Relaxed structures: F-43m YNiSb(100) on Fm-3m MgO(100)

4 cells of YNiSb(100) on 9 of MgO(100), with [01-1] along [011]; the film is strained by −0.5% and −0.5% in the plane and +0.4% along its normal. The learned potential PET-MAD placed the film on the substrate, for up to three pairs of terminations. DFT then relaxed up to 6 Å on each side of the interface, with the rest of the substrate held and the rest of the film rigid, and the same atoms of each slab alone.

The interface (81 Mg, 28 Ni, 81 O, 28 Sb and 28 Y atoms), relaxed in r2SCAN+rVV10:
246
Lattice="8.8772 0 0 0 8.8772 0 0 0 53.76" pbc="T T F"
Mg 2.956 0 6.791
Mg 5.915 0 6.791
Mg 8.875 0 6.791
O 1.477 1.479 6.775
O 4.436 1.479 6.775
O 7.396 1.479 6.775
Mg 2.956 2.959 6.791
Mg 5.915 2.959 6.791
Mg 8.875 2.959 6.791
O 1.477 4.438 6.775
O 4.436 4.438 6.775
O 7.396 4.438 6.775
Mg 2.956 5.918 6.791
Mg 5.915 5.918 6.791
Mg 8.875 5.918 6.791
O 1.477 7.397 6.775
O 4.436 7.397 6.775
O 7.396 7.397 6.775
O 2.956 -0.001 8.898
O 5.915 -0.001 8.898
O 8.874 -0.001 8.898
Mg 1.477 1.479 8.879
Mg 4.436 1.479 8.879
Mg 7.395 1.479 8.879
O 2.956 2.958 8.898
O 5.915 2.958 8.898
O 8.874 2.958 8.898
Mg 1.477 4.439 8.879
Mg 4.436 4.439 8.879
Mg 7.395 4.439 8.879
O 2.956 5.918 8.898
O 5.915 5.918 8.898
O 8.874 5.918 8.898
Mg 1.477 7.397 8.879
Mg 4.436 7.397 8.879
Mg 7.395 7.397 8.879
Mg 2.957 0 10.973
Mg 5.916 0 10.973
Mg 8.875 0 10.973
O 1.478 1.479 10.991
O 4.437 1.479 10.991
O 7.396 1.479 10.991
Mg 2.957 2.959 10.973
Mg 5.916 2.959 10.973
Mg 8.875 2.959 10.973
O 1.478 4.438 10.991
O 4.437 4.438 10.991
O 7.396 4.438 10.991
Mg 2.957 5.918 10.973
Mg 5.916 5.918 10.973
Mg 8.875 5.918 10.973
O 1.478 7.397 10.991
O 4.437 7.397 10.991
O 7.396 7.397 10.991
O 0 0 13.073
O 2.959 0 13.073
O 5.918 0 13.073
Mg 1.48 1.48 13.073
Mg 4.439 1.48 13.073
Mg 7.398 1.48 13.073
O 0 2.959 13.073
O 2.959 2.959 13.073
O 5.918 2.959 13.073
Mg 1.48 4.439 13.073
Mg 4.439 4.439 13.073
Mg 7.398 4.439 13.073
O 0 5.918 13.073
O 2.959 5.918 13.073
O 5.918 5.918 13.073
Mg 1.48 7.398 13.073
Mg 4.439 7.398 13.073
Mg 7.398 7.398 13.073
Mg 0 0 15.166
Mg 2.959 0 15.166
Mg 5.918 0 15.166
O 1.48 1.48 15.166
O 4.439 1.48 15.166
O 7.398 1.48 15.166
Mg 0 2.959 15.166
Mg 2.959 2.959 15.166
Mg 5.918 2.959 15.166
O 1.48 4.439 15.166
O 4.439 4.439 15.166
O 7.398 4.439 15.166
Mg 0 5.918 15.166
Mg 2.959 5.918 15.166
Mg 5.918 5.918 15.166
O 1.48 7.398 15.166
O 4.439 7.398 15.166
O 7.398 7.398 15.166
O 0 0 17.258
O 2.959 0 17.258
O 5.918 0 17.258
Mg 1.48 1.48 17.258
Mg 4.439 1.48 17.258
Mg 7.398 1.48 17.258
O 0 2.959 17.258
O 2.959 2.959 17.258
O 5.918 2.959 17.258
Mg 1.48 4.439 17.258
Mg 4.439 4.439 17.258
Mg 7.398 4.439 17.258
O 0 5.918 17.258
O 2.959 5.918 17.258
O 5.918 5.918 17.258
Mg 1.48 7.398 17.258
Mg 4.439 7.398 17.258
Mg 7.398 7.398 17.258
O 1.478 1.486 19.347
O 1.482 7.392 19.346
Mg 2.97 0.002 19.351
Mg 5.918 0 19.364
O 4.449 1.489 19.361
O 7.386 1.485 19.363
Mg 2.967 2.966 19.356
Mg 5.919 2.964 19.365
Mg 8.866 2.963 19.36
O 1.48 4.439 19.356
O 4.45 4.44 19.367
O 7.387 4.438 19.367
Mg 2.971 5.915 19.36
Mg 5.918 5.913 19.365
Mg 8.87 5.911 19.356
O 4.45 7.393 19.363
O 7.388 7.388 19.361
Mg 8.866 8.876 19.351
O 2.981 0.015 21.409
Mg 1.469 1.479 21.41
Mg 1.48 4.439 21.446
Mg 1.491 7.399 21.41
O 8.856 8.863 21.409
O 5.919 0.001 21.48
Mg 4.442 1.493 21.464
Mg 7.39 1.478 21.483
O 2.978 2.976 21.451
O 5.91 2.977 21.541
O 8.853 2.969 21.455
Mg 4.447 4.447 21.497
Mg 7.391 4.43 21.497
O 2.984 5.908 21.454
O 5.927 5.9 21.541
O 8.859 5.901 21.45
Mg 4.447 7.399 21.482
Mg 7.395 7.385 21.464
O 1.459 1.459 23.414
O 1.501 7.419 23.413
Mg 2.908 0.011 23.483
Mg 2.854 2.981 23.517
O 1.48 4.439 23.516
Mg 0.106 5.898 23.516
Mg 0.053 8.867 23.483
Mg 5.919 0 23.595
O 7.407 1.429 23.574
O 4.404 1.489 23.605
Mg 0.027 2.894 23.585
Mg 2.934 5.985 23.584
O 4.431 7.449 23.573
O 7.434 7.389 23.605
Mg 5.95 2.94 23.733
Mg 5.889 5.938 23.732
O 7.448 4.412 23.815
O 4.39 4.467 23.815
Ni 3.933 1.886 25.499
Ni 7.909 6.998 25.498
Sb 1.589 2.232 26.739
Y 8.088 4.406 26.657
Y 3.754 4.48 26.657
Sb 1.376 6.655 26.739
Y 8.149 0.176 26.91
Y 3.694 8.711 26.911
Sb 5.934 2.231 26.954
Sb 5.908 6.656 26.954
Ni 1.483 4.444 28.302
Ni 1.482 0.005 28.45
Ni 5.921 4.444 28.419
Ni 5.922 0.005 28.527
Sb 8.146 4.435 29.93
Sb 3.698 4.453 29.931
Sb 8.146 0.015 30.021
Y 1.493 2.245 29.967
Y 5.915 2.24 30.042
Y 1.474 6.643 29.967
Y 5.929 6.648 30.042
Sb 3.697 8.874 30.021
Ni 3.703 2.225 31.571
Ni 8.141 2.225 31.571
Ni 3.703 6.664 31.571
Ni 8.141 6.664 31.571
Y 3.703 0.006 33.157
Y 8.141 0.006 33.157
Sb 1.483 2.225 33.157
Sb 5.922 2.225 33.157
Y 3.703 4.444 33.157
Y 8.141 4.444 33.157
Sb 1.483 6.664 33.157
Sb 5.922 6.664 33.157
Ni 1.483 0.006 34.742
Ni 5.922 0.006 34.742
Ni 1.483 4.444 34.742
Ni 5.922 4.444 34.742
Sb 3.703 0.006 36.327
Sb 8.141 0.006 36.327
Y 1.483 2.225 36.327
Y 5.922 2.225 36.327
Sb 3.703 4.444 36.327
Sb 8.141 4.444 36.327
Y 1.483 6.664 36.327
Y 5.922 6.664 36.327
Ni 3.703 2.225 37.912
Ni 8.141 2.225 37.912
Ni 3.703 6.664 37.912
Ni 8.141 6.664 37.912
Y 3.703 0.006 39.497
Y 8.141 0.006 39.497
Sb 1.483 2.225 39.497
Sb 5.922 2.225 39.497
Y 3.703 4.444 39.497
Y 8.141 4.444 39.497
Sb 1.483 6.664 39.497
Sb 5.922 6.664 39.497
Ni 1.483 0.006 41.082
Ni 5.922 0.006 41.082
Ni 1.483 4.444 41.082
Ni 5.922 4.444 41.082
Sb 3.693 0.005 42.649
Sb 8.147 0.006 42.649
Sb 3.708 4.445 42.649
Sb 8.132 4.444 42.649
Y 1.483 2.231 42.651
Y 5.921 2.219 42.651
Y 1.482 6.658 42.651
Y 5.922 6.67 42.651
Ni 3.703 2.228 44.217
Ni 8.142 2.228 44.218
Ni 3.703 6.666 44.218
Ni 8.141 6.666 44.217
Y 3.617 0.01 45.794
Y 8.223 0.008 45.794
Sb 1.48 2.236 45.833
Sb 5.921 2.217 45.836
Y 3.785 4.446 45.794
Y 8.056 4.449 45.794
Sb 1.482 6.656 45.836
Sb 5.918 6.675 45.833
Ni 5.923 0.009 46.997
Ni 1.485 4.448 46.997

The strained slab of F-43m YNiSb(100) alone (28 Ni, 28 Sb and 28 Y atoms), relaxed in r2SCAN+rVV10:
84
Lattice="8.8772 0 0 0 8.8772 0 0 0 34.56" pbc="T T F"
Ni 3.705 2.228 6.648
Ni 8.144 6.666 6.648
Y 8.144 0.109 7.795
Sb 1.495 2.229 7.762
Sb 5.916 2.229 7.761
Y 8.144 4.351 7.794
Y 3.705 4.547 7.794
Sb 1.477 6.668 7.761
Sb 5.934 6.668 7.761
Y 3.705 8.79 7.794
Ni 1.485 0.009 9.392
Ni 5.925 0.009 9.392
Ni 1.486 4.448 9.392
Ni 5.923 4.448 9.392
Sb 8.143 0.019 10.941
Y 1.496 2.228 10.944
Y 5.913 2.228 10.944
Sb 8.144 4.437 10.941
Sb 3.705 4.457 10.941
Y 1.475 6.667 10.944
Y 5.935 6.666 10.944
Sb 3.705 8.876 10.941
Ni 3.705 2.227 12.521
Ni 8.143 2.227 12.521
Ni 3.705 6.666 12.521
Ni 8.143 6.666 12.521
Y 3.705 0.008 14.106
Y 8.143 0.008 14.106
Sb 1.485 2.227 14.106
Sb 5.924 2.227 14.106
Y 3.705 4.446 14.106
Y 8.143 4.446 14.106
Sb 1.485 6.666 14.106
Sb 5.924 6.666 14.106
Ni 1.485 0.008 15.691
Ni 5.924 0.008 15.691
Ni 1.485 4.446 15.691
Ni 5.924 4.446 15.691
Sb 3.705 0.008 17.276
Sb 8.143 0.008 17.276
Y 1.485 2.227 17.276
Y 5.924 2.227 17.276
Sb 3.705 4.446 17.276
Sb 8.143 4.446 17.276
Y 1.485 6.666 17.276
Y 5.924 6.666 17.276
Ni 3.705 2.227 18.861
Ni 8.143 2.227 18.861
Ni 3.705 6.666 18.861
Ni 8.143 6.666 18.861
Y 3.705 0.008 20.446
Y 8.143 0.008 20.446
Sb 1.485 2.227 20.446
Sb 5.924 2.227 20.446
Y 3.705 4.446 20.446
Y 8.143 4.446 20.446
Sb 1.485 6.666 20.446
Sb 5.924 6.666 20.446
Ni 1.485 0.008 22.031
Ni 5.924 0.008 22.031
Ni 1.485 4.446 22.031
Ni 5.924 4.446 22.031
Sb 3.695 0.007 23.598
Sb 8.149 0.008 23.598
Y 1.485 2.233 23.6
Y 5.923 2.221 23.6
Sb 3.71 4.447 23.598
Sb 8.134 4.446 23.598
Y 1.484 6.66 23.6
Y 5.924 6.672 23.6
Ni 3.705 2.23 25.166
Ni 8.144 2.229 25.167
Ni 3.705 6.668 25.167
Ni 8.143 6.668 25.166
Y 3.619 0.012 26.743
Y 8.225 0.01 26.743
Y 3.787 4.448 26.743
Y 8.058 4.45 26.743
Sb 1.482 2.238 26.782
Sb 5.923 2.219 26.785
Sb 1.484 6.657 26.785
Sb 5.92 6.677 26.782
Ni 5.925 0.011 27.946
Ni 1.487 4.45 27.946
